Relaxed structures: Im-3m Li(111) on P-31c Ti6O(0001)

1 cell of Li(111) on 1 of Ti6O(0001), with [1-10] along [11-20]; the film is strained by +3.8% and +3.8% in the plane and −1.2% along its normal. The learned potential PET-MAD placed the film on the substrate, for up to three pairs of terminations. DFT then relaxed up to 6 Å on each side of the interface, with the rest of the substrate held and the rest of the film rigid, and the same atoms of each slab alone.

The interface (12 Li, 3 O and 18 Ti atoms), relaxed in r2SCAN+rVV10:
33
Lattice="5.0972 0 0 -2.5486 4.4143 0 0 0 38.4" pbc="T T F"
Ti 0.836 1.463 7.448
Ti -1.696 2.943 7.449
Ti 0.849 4.397 7.448
Ti 1.709 0.014 9.642
Ti 4.223 1.467 9.64
Ti 1.707 2.921 9.643
O 2.548 1.472 10.852
Ti 3.394 0.019 12.086
Ti 0.868 1.465 12.086
Ti 3.383 2.93 12.086
Ti -0.835 1.484 14.332
Ti 1.681 2.949 14.332
Ti -0.846 4.395 14.332
O -0.001 2.942 15.562
Ti 0.84 1.488 16.798
Ti -1.679 2.945 16.799
Ti 0.843 4.39 16.8
Ti 1.704 0.03 19.002
Ti 4.212 1.462 19
Ti 1.723 2.916 19.004
O 2.548 1.466 20.217
Li 3.254 0.102 21.377
Li 1.013 1.547 21.375
Li 3.385 2.76 21.373
Li -2.54 4.404 23.479
Li 0.007 2.931 24.035
Li 2.55 1.46 24.841
Li 2.541 4.392 26.192
Li -0.004 2.923 27.063
Li 2.547 1.456 28.162
Li 2.548 4.4 29.221
Li 0.001 2.935 29.867
Li 2.55 1.464 31.09

The slab of P-31c Ti6O(0001) alone (3 O and 18 Ti atoms), relaxed in r2SCAN+rVV10:
21
Lattice="5.0972 0 0 -2.5486 4.4143 0 0 0 25.6" pbc="T T F"
Ti 0.836 1.463 6.52
Ti -1.696 2.943 6.521
Ti 0.849 4.397 6.52
Ti 1.709 0.014 8.714
Ti 4.223 1.467 8.711
Ti 1.707 2.921 8.715
O 2.548 1.472 9.924
Ti 3.394 0.019 11.158
Ti 0.868 1.465 11.158
Ti 3.383 2.93 11.158
Ti -0.835 1.484 13.403
Ti 1.681 2.949 13.403
Ti -0.846 4.395 13.403
O 0 2.941 14.635
Ti 0.847 1.494 15.875
Ti -1.677 2.937 15.877
Ti 0.833 4.4 15.873
Ti 1.714 0.043 18.087
Ti 4.2 1.468 18.088
Ti 1.729 2.908 18.091
O 2.546 1.466 19.075

The strained slab of Im-3m Li(111) alone (12 Li atoms), relaxed in r2SCAN+rVV10:
12
Lattice="5.0972 0 0 -2.5486 4.4143 0 0 0 24" pbc="T T F"
Li 2.527 4.377 6.579
Li -0.02 2.908 7.775
Li 2.542 1.433 8.433
Li 2.547 4.371 9.53
Li 0 2.902 10.582
Li 2.551 1.43 11.461
Li 2.552 4.377 12.523
Li 0.007 2.908 13.394
Li 2.558 1.441 14.493
Li 2.559 4.385 15.552
Li 0.011 2.92 16.199
Li 2.561 1.45 17.421

The interface (12 Li, 3 O and 18 Ti atoms), relaxed in r2SCAN+rVV10:
33
Lattice="5.0972 0 0 -2.5486 4.4143 0 0 0 38.4" pbc="T T F"
O 2.544 1.468 6.817
Ti 3.371 0.051 7.824
Ti 0.902 1.464 7.822
Ti 3.365 2.892 7.826
Ti 1.679 2.94 10.049
Ti -0.845 1.482 10.052
Ti -0.842 4.396 10.051
O -0.001 2.943 11.265
Ti 0.835 1.484 12.502
Ti -1.681 2.949 12.502
Ti 0.846 4.395 12.502
Ti 1.707 0.018 14.746
Ti 4.232 1.462 14.748
Ti 1.713 2.926 14.747
O 2.55 1.468 15.977
Ti 3.394 0.013 17.216
Ti 0.872 1.472 17.217
Ti 3.389 2.921 17.216
Ti 4.253 1.456 19.422
Ti 1.696 2.942 19.423
Ti -0.86 4.396 19.415
Li 3.465 0.061 21.906
Li 0.883 1.375 21.902
Li 3.316 2.964 21.915
Li 0.031 2.916 24.104
Li 2.58 1.441 24.662
Li -2.519 4.386 25.35
Li 0.035 2.912 26.816
Li 2.587 1.443 27.687
Li -2.508 4.39 28.787
Li 0.042 2.921 29.845
Li 2.592 1.456 30.492
Li -2.504 4.399 31.714
